Relaxed structures from a DFT study of Hf(MeCp)2Me(OMe) adsorbed on dried amorphous SiO2, with strained, exposed Si and 1.4 free OH per nm²

They can include metastable forms and reference structures, such as a clean host or a free molecule. Learned potentials proposed many of the starting structures, and made any amorphous part.

A slab (C14H28HfO59Si29), relaxed in r2SCAN+rVV10 with the first 34 atoms held:
131
Lattice="12.0481 0 0 -0.1842 12.0409 0 0 0 34" pbc="T T F"
H 6.495 8.504 5
H 1.397 2.37 5.221
H 5.891 4.253 5.189
H 11.44 11.547 5.236
O 0.269 11.591 5.618
O 0.771 2.226 5.933
O 8.161 3.645 6.092
H 10.633 4.226 6.212
Si 6.606 3.958 6.436
Si 6.571 8.685 6.449
Si 0.771 0.764 6.654
O 7.192 10.182 6.744
H 2.94 4.14 6.884
Si 9.444 3.98 7.027
O 5.941 2.668 7.147
O 7.549 7.546 7.092
O 5.076 8.57 7.086
O 2.237 0.405 7.21
O 6.488 5.182 7.481
O 9.145 0.083 7.704
O 11.695 0.874 7.784
O 9.067 5.368 7.81
O 3.884 10.753 7.875
O 9.703 2.679 7.951
Si 7.654 6.183 7.968
Si 7.948 10.878 8
Si 3.326 0.06 8.346
Si 10.2 1.178 8.301
Si 4.285 9.267 8.312
O 8.806 9.659 8.647
O 2.967 8.441 8.835
O 6.863 11.426 9.101
O 5.329 9.28 9.562
O 2.308 11.819 9.685
Si 2.934 4.277 8.349
O 3.015 5.874 8.483
O 4.487 1.144 8.653
Si 5.339 2.519 8.659
O 4.293 3.693 8.999
O 1.687 3.633 9.195
O 7.369 6.433 9.533
Si 2.872 7.025 9.575
O 6.498 2.689 9.792
O 10.427 1.099 9.877
O 1.433 6.806 10.286
Si 9.138 9.539 10.262
O 4.151 7.055 10.59
O 9.067 3.237 10.685
O 9.05 8.005 10.741
O 10.552 10.166 10.726
Si 7.067 11.604 10.683
Si 1.305 3.3 10.754
O 8.059 0.938 10.86
Si 7.631 2.502 10.94
O 11.745 3.141 10.927
Si 5.067 8.369 10.917
Si 10.374 2.283 10.973
Si 7.775 7.032 10.972
O 7.975 10.329 11.067
Si 2.028 0.272 11.16
O 2.044 1.91 11.188
O 6.475 7.858 11.528
O 0.33 11.878 11.534
O 1.761 4.6 11.657
O 5.789 11.835 11.665
Si 1.245 6.155 11.76
H 4.872 4.385 12.049
O 8.175 5.908 12.044
O 4.253 9.285 11.955
Si 11.367 10.708 12.027
O 2.857 11.596 12.223
O 10.155 1.515 12.364
O 7.131 2.771 12.445
O 11.792 6.152 12.361
O 0.269 9.487 12.526
H 4.223 1.837 12.694
O 2.016 7.27 12.694
H 4.122 5.657 13.017
Si 3.627 10.367 12.969
C 4.678 4.719 13.069
O 10.314 11.251 13.191
Si 9.358 0.419 13.293
O 7.735 11.606 13.282
Si 6.114 11.971 13.301
Si 1.266 8.553 13.409
C 3.731 2.333 13.513
H 5.635 4.947 13.54
Si 8.504 5.633 13.62
C 3.892 3.7 13.83
O 4.896 10.975 13.835
O 8.63 4.061 13.921
O 2.502 9.546 13.873
Si 7.685 2.634 14.031
O 9.86 6.444 14.045
Si 11.469 6.421 13.954
O 6.242 1.304 14.168
H 6.888 7.066 14.216
H 2.508 0.719 14.444
O 8.879 1.529 14.417
C 2.839 1.745 14.435
O 0.213 7.793 14.422
O 7.292 6.251 14.523
H 11.778 4.361 14.751
C 3.065 3.96 14.948
O 0.049 5.256 14.892
C 2.421 2.768 15.328
H 2.932 4.923 15.414
O 6.927 3.099 15.482
Hf 4.819 2.308 15.791
H 6.604 10.833 15.869
H 3.965 11.262 15.999
H 1.72 2.666 16.142
H 7.795 0.198 16.25
H 8.786 3.564 16.285
H 7.563 4.859 16.402
H 5.157 5.092 16.384
C 7.738 3.789 16.465
C 6.834 11.576 16.634
C 4.456 0.001 16.674
C 4.868 4.247 17.019
C 5.794 0.28 17.05
H 2.522 0.858 17.368
C 3.599 0.863 17.406
H 7.448 3.422 17.442
H 3.891 4.489 17.446
H 7.248 11.037 17.49
H 5.566 4.213 17.858
C 5.753 1.353 17.965
C 4.401 1.705 18.196
H 6.611 1.802 18.441
H 4.055 2.483 18.856

A slab (C14H28HfO59Si29), relaxed in r2SCAN+rVV10 with the first 34 atoms held:
131
Lattice="12.0481 0 0 -0.1842 12.0409 0 0 0 34" pbc="T T F"
H 6.495 8.504 5
H 1.397 2.37 5.221
H 5.891 4.253 5.189
H 11.44 11.547 5.236
O 0.269 11.591 5.618
O 0.771 2.226 5.933
O 8.161 3.645 6.092
H 10.633 4.226 6.212
Si 6.606 3.958 6.436
Si 6.571 8.685 6.449
Si 0.771 0.764 6.654
O 7.192 10.182 6.744
H 2.94 4.14 6.884
Si 9.444 3.98 7.027
O 5.941 2.668 7.147
O 7.549 7.546 7.092
O 5.076 8.57 7.086
O 2.237 0.405 7.21
O 6.488 5.182 7.481
O 9.145 0.083 7.704
O 11.695 0.874 7.784
O 9.067 5.368 7.81
O 3.884 10.753 7.875
O 9.703 2.679 7.951
Si 7.654 6.183 7.968
Si 7.948 10.878 8
Si 3.326 0.06 8.346
Si 10.2 1.178 8.301
Si 4.285 9.267 8.312
O 8.806 9.659 8.647
O 2.967 8.441 8.835
O 6.863 11.426 9.101
O 5.329 9.28 9.562
O 2.308 11.819 9.685
Si 2.937 4.275 8.35
O 3.018 5.873 8.479
O 4.487 1.143 8.653
Si 5.341 2.517 8.658
O 4.298 3.693 9
O 1.694 3.628 9.201
O 7.368 6.435 9.532
Si 2.875 7.022 9.573
O 6.506 2.68 9.785
O 10.418 1.094 9.877
O 1.435 6.797 10.281
Si 9.142 9.539 10.261
O 4.154 7.05 10.588
O 9.068 3.231 10.693
O 9.053 8.004 10.739
O 10.557 10.166 10.72
Si 7.068 11.6 10.683
Si 1.311 3.294 10.76
O 8.052 0.936 10.884
Si 7.627 2.503 10.944
O 11.75 3.129 10.927
Si 5.069 8.366 10.917
Si 10.375 2.276 10.978
Si 7.778 7.031 10.97
O 7.982 10.33 11.066
Si 2.03 0.269 11.162
O 2.055 1.908 11.203
O 6.478 7.857 11.528
O 0.33 11.879 11.535
O 1.764 4.596 11.664
O 5.786 11.816 11.661
Si 1.245 6.152 11.757
O 8.181 5.905 12.037
O 4.253 9.275 11.96
Si 11.365 10.708 12.026
O 2.858 11.583 12.218
O 10.159 1.507 12.368
O 7.109 2.79 12.44
H 4.834 4.415 12.439
O 11.789 6.148 12.353
O 0.264 9.488 12.527
O 2.011 7.27 12.689
H 4.158 1.867 12.797
Si 3.623 10.357 12.971
O 10.306 11.245 13.187
Si 9.348 0.412 13.291
O 7.728 11.583 13.298
Si 6.11 11.955 13.293
C 4.527 4.704 13.445
H 3.897 5.591 13.364
Si 1.259 8.549 13.408
Si 8.494 5.633 13.617
C 3.675 2.258 13.677
O 4.887 10.973 13.837
O 8.597 4.062 13.93
Si 11.47 6.408 13.949
O 2.496 9.541 13.875
Si 7.66 2.631 14.028
H 5.421 4.999 13.999
O 6.244 1.299 14.146
C 3.787 3.594 14.119
O 9.863 6.418 14.05
H 6.87 7.076 14.149
O 8.86 1.528 14.405
O 0.206 7.786 14.418
H 2.569 0.505 14.496
O 7.286 6.285 14.5
C 2.863 1.538 14.579
H 11.798 4.351 14.761
O 0.073 5.248 14.879
C 2.999 3.703 15.292
O 6.905 3.075 15.491
C 2.438 2.445 15.585
Hf 4.892 2.102 15.891
H 2.841 4.608 15.854
H 6.067 11.183 15.982
H 3.413 11.3 16.236
H 8.741 3.674 16.265
H 1.783 2.219 16.411
H 7.433 4.883 16.386
C 7.683 3.828 16.458
H 4.961 4.875 16.712
C 5.526 11.832 16.651
C 4.126 11.894 16.785
H 8.325 1.036 16.898
C 4.869 3.941 17.278
H 7.433 3.45 17.44
C 6.306 0.686 17.571
C 4.022 0.805 17.796
C 7.775 0.815 17.815
H 3.908 3.98 17.803
H 5.634 3.966 18.054
H 3.043 1.074 18.161
H 7.984 11.917 18.212
C 5.253 1.305 18.281
H 7.993 1.593 18.546
H 5.368 2.033 19.067

A slab (C14H28HfO59Si29), relaxed in r2SCAN+rVV10 with the first 34 atoms held:
131
Lattice="12.0481 0 0 -0.1842 12.0409 0 0 0 34" pbc="T T F"
H 6.495 8.504 5
H 1.397 2.37 5.221
H 5.891 4.253 5.189
H 11.44 11.547 5.236
O 0.269 11.591 5.618
O 0.771 2.226 5.933
O 8.161 3.645 6.092
H 10.633 4.226 6.212
Si 6.606 3.958 6.436
Si 6.571 8.685 6.449
Si 0.771 0.764 6.654
O 7.192 10.182 6.744
H 2.94 4.14 6.884
Si 9.444 3.98 7.027
O 5.941 2.668 7.147
O 7.549 7.546 7.092
O 5.076 8.57 7.086
O 2.237 0.405 7.21
O 6.488 5.182 7.481
O 9.145 0.083 7.704
O 11.695 0.874 7.784
O 9.067 5.368 7.81
O 3.884 10.753 7.875
O 9.703 2.679 7.951
Si 7.654 6.183 7.968
Si 7.948 10.878 8
Si 3.326 0.06 8.346
Si 10.2 1.178 8.301
Si 4.285 9.267 8.312
O 8.806 9.659 8.647
O 2.967 8.441 8.835
O 6.863 11.426 9.101
O 5.329 9.28 9.562
O 2.308 11.819 9.685
Si 2.982 4.28 8.366
O 3.061 5.874 8.539
Si 5.354 2.498 8.632
O 4.488 1.139 8.656
O 4.344 3.688 9.015
O 1.75 3.626 9.224
O 7.381 6.421 9.546
O 6.662 2.633 9.57
Si 2.862 7.04 9.609
O 10.417 1.048 9.886
Si 9.162 9.516 10.243
O 1.413 6.804 10.3
O 10.65 10.064 10.521
O 9.207 3.193 10.693
O 4.101 7.122 10.668
Si 7.111 11.612 10.687
Si 7.726 2.532 10.761
Si 1.366 3.294 10.78
O 9.025 7.996 10.78
O 8.076 0.96 10.941
O 11.823 3.067 10.92
Si 10.471 2.186 11.042
Si 7.736 7.034 10.997
Si 5.046 8.426 10.951
O 8.055 10.368 11.074
Si 2.038 0.294 11.154
O 2.133 1.929 11.253
O 0.317 11.916 11.43
O 6.453 7.89 11.528
O 1.758 4.612 11.692
O 5.818 11.817 11.655
Si 1.199 6.152 11.774
Si 11.352 10.709 11.839
O 4.294 9.368 12.02
O 7.037 3.093 12.087
O 8.05 5.91 12.119
O 11.726 6.129 12.35
O 2.821 11.633 12.258
O 0.306 9.546 12.408
O 10.347 1.487 12.479
O 1.942 7.267 12.729
O 10.174 11.16 12.85
Si 3.607 10.434 13.022
Si 6.271 0.048 13.276
Si 9.406 0.439 13.45
Si 1.199 8.591 13.358
O 7.68 11.682 13.441
Si 7.399 2.722 13.622
Si 8.226 5.738 13.732
O 6.166 1.591 13.883
Si 11.377 6.412 13.932
O 2.458 9.559 13.871
O 4.84 11.159 13.882
H 0.515 1.285 14.121
O 8.692 1.891 14.077
O 9.777 6.126 14.114
O 7.664 4.251 14.218
H 6.44 6.919 14.347
O 0.018 7.887 14.304
H 0.71 11.629 14.423
O 7.376 6.859 14.548
H 2.128 0.82 14.651
C 1.064 0.604 14.777
H 9.06 10.107 14.841
O 0.118 5.393 14.918
H 10.818 10.257 15.037
O 9.929 0.019 15.108
H 10.816 3.134 15.178
H 11.63 4.646 15.214
C 9.854 10.63 15.368
H 7.205 11.253 15.731
H 9.309 3.651 15.925
C 10.297 3.255 16.142
C 0.671 0.75 16.21
H 9.737 10.472 16.443
H 7.225 2.086 16.564
H 0.881 2.93 16.552
H 10.835 3.963 16.777
C 7.047 11.203 16.808
Hf 10.289 1.165 16.893
C 0.635 1.956 16.945
H 0.073 10.703 16.859
H 5.974 11.309 16.981
H 7.345 10.211 17.148
C 0.117 11.753 17.105
C 7.829 1.627 17.332
C 7.969 0.236 17.533
C 0.237 1.672 18.272
C 8.588 2.31 18.315
C 0.037 0.275 18.372
H 8.666 3.38 18.419
C 8.88 0.061 18.606
H 9.001 11.15 19.017
C 9.234 1.344 19.11
H 0.118 2.395 19.065
H 11.607 11.775 19.258
H 9.882 1.539 19.95

A slab (C14H28HfO59Si29), relaxed in r2SCAN+rVV10 with the first 34 atoms held:
131
Lattice="12.0481 0 0 -0.1842 12.0409 0 0 0 34" pbc="T T F"
H 6.495 8.504 5
H 1.397 2.37 5.221
H 5.891 4.253 5.189
H 11.44 11.547 5.236
O 0.269 11.591 5.618
O 0.771 2.226 5.933
O 8.161 3.645 6.092
H 10.633 4.226 6.212
Si 6.606 3.958 6.436
Si 6.571 8.685 6.449
Si 0.771 0.764 6.654
O 7.192 10.182 6.744
H 2.94 4.14 6.884
Si 9.444 3.98 7.027
O 5.941 2.668 7.147
O 7.549 7.546 7.092
O 5.076 8.57 7.086
O 2.237 0.405 7.21
O 6.488 5.182 7.481
O 9.145 0.083 7.704
O 11.695 0.874 7.784
O 9.067 5.368 7.81
O 3.884 10.753 7.875
O 9.703 2.679 7.951
Si 7.654 6.183 7.968
Si 7.948 10.878 8
Si 3.326 0.06 8.346
Si 10.2 1.178 8.301
Si 4.285 9.267 8.312
O 8.806 9.659 8.647
O 2.967 8.441 8.835
O 6.863 11.426 9.101
O 5.329 9.28 9.562
O 2.308 11.819 9.685
Si 2.925 4.272 8.342
O 2.982 5.872 8.447
O 4.484 1.15 8.654
Si 5.335 2.526 8.665
O 4.291 3.705 8.995
O 1.684 3.617 9.187
O 7.373 6.429 9.538
Si 2.867 7.013 9.551
O 6.471 2.701 9.833
O 10.407 1.089 9.877
O 1.43 6.796 10.27
Si 9.145 9.548 10.259
O 4.169 7.008 10.537
O 9.054 3.233 10.685
Si 1.298 3.284 10.744
O 9.046 8.015 10.735
O 10.567 10.159 10.713
Si 7.047 11.592 10.69
O 8.02 0.938 10.886
O 11.736 3.135 10.909
Si 5.045 8.344 10.892
Si 10.366 2.278 10.968
Si 7.62 2.502 10.963
Si 7.767 7.054 10.97
O 7.994 10.344 11.072
Si 2.034 0.253 11.168
O 2.026 1.892 11.181
O 6.457 7.866 11.522
O 1.763 4.587 11.641
O 0.342 11.847 11.553
Si 1.254 6.145 11.743
O 5.765 11.78 11.665
O 4.144 9.226 11.88
H 4.95 4.471 12.049
Si 11.364 10.685 12.032
O 8.185 5.963 12.072
O 2.872 11.587 12.234
O 10.136 1.503 12.35
O 11.818 6.135 12.38
O 7.195 2.79 12.508
O 0.24 9.448 12.542
H 4.162 1.962 12.607
O 2.033 7.254 12.672
Si 3.616 10.311 12.945
H 4.193 5.756 12.99
C 4.725 4.805 13.062
O 10.291 11.237 13.175
Si 9.333 0.403 13.276
O 7.705 11.619 13.307
Si 6.055 11.907 13.32
C 3.675 2.458 13.429
Si 1.274 8.528 13.403
H 5.667 5.005 13.575
Si 8.584 5.741 13.634
C 3.891 3.801 13.788
O 4.926 10.78 13.801
O 8.84 4.168 13.889
O 2.49 9.526 13.868
Si 7.925 2.805 13.992
Si 11.499 6.408 13.974
O 9.902 6.592 14.056
O 5.991 1.17 14.183
H 2.402 0.857 14.318
C 2.773 1.87 14.342
H 6.892 7.033 14.341
O 8.9 1.546 14.4
O 0.283 7.753 14.452
O 7.362 6.234 14.587
H 0.712 4.719 14.799
C 3.088 4.057 14.929
O 11.899 5.141 14.895
C 2.399 2.877 15.275
O 6.996 3.109 15.344
H 3.043 4.998 15.455
Hf 4.793 2.262 15.676
H 6.574 10.796 15.933
H 3.951 11.214 15.884
H 1.713 2.765 16.101
H 7.711 0.211 16.247
H 8.859 3.467 16.239
H 5.298 5.054 16.32
C 7.804 3.659 16.429
H 7.625 4.727 16.504
C 4.204 12.002 16.574
C 6.771 11.582 16.662
C 4.981 4.201 16.93
C 5.7 0.263 17.023
H 2.407 0.797 17.138
C 3.479 0.817 17.242
H 7.509 3.158 17.343
H 4.017 4.468 17.374
H 7.197 11.103 17.547
H 5.677 4.124 17.768
C 5.589 1.345 17.919
C 4.22 1.685 18.062
H 6.406 1.813 18.447
H 3.825 2.472 18.683

The free adsorbate (C14H20HfO), relaxed in r2SCAN+rVV10:
36
C14H20HfO
Hf -0.367 0.103 0.23
C -1.07 -0.338 -2.132
C -0.905 1.071 -2.07
C 0.12 1.873 -2.797
C -1.89 1.564 -1.19
C -2.687 0.478 -0.74
C -2.19 -0.694 -1.338
H -0.462 -1.015 -2.715
H 1.058 1.323 -2.885
H 0.33 2.807 -2.276
H -0.225 2.12 -3.805
H -2.015 2.597 -0.905
H -3.515 0.544 -0.05
H -2.572 -1.692 -1.195
C -0.421 -2.344 0.705
C 0.87 -1.939 1.123
C 2.164 -2.387 0.528
C 0.698 -1.059 2.215
C -0.687 -0.951 2.496
C -1.381 -1.75 1.569
H -0.629 -3.021 -0.11
H 2.379 -3.418 0.818
H 2.992 -1.768 0.87
H 2.144 -2.35 -0.563
H 1.492 -0.543 2.735
H -1.13 -0.345 3.271
H -2.451 -1.875 1.512
C -0.751 1.87 1.579
H -0.077 1.86 2.441
H -0.563 2.799 1.031
H -1.773 1.93 1.969
C 2.744 0.914 -0.053
O 1.398 0.68 -0.311
H 2.976 1.975 -0.196
H 3.377 0.336 -0.736
H 3.017 0.646 0.976
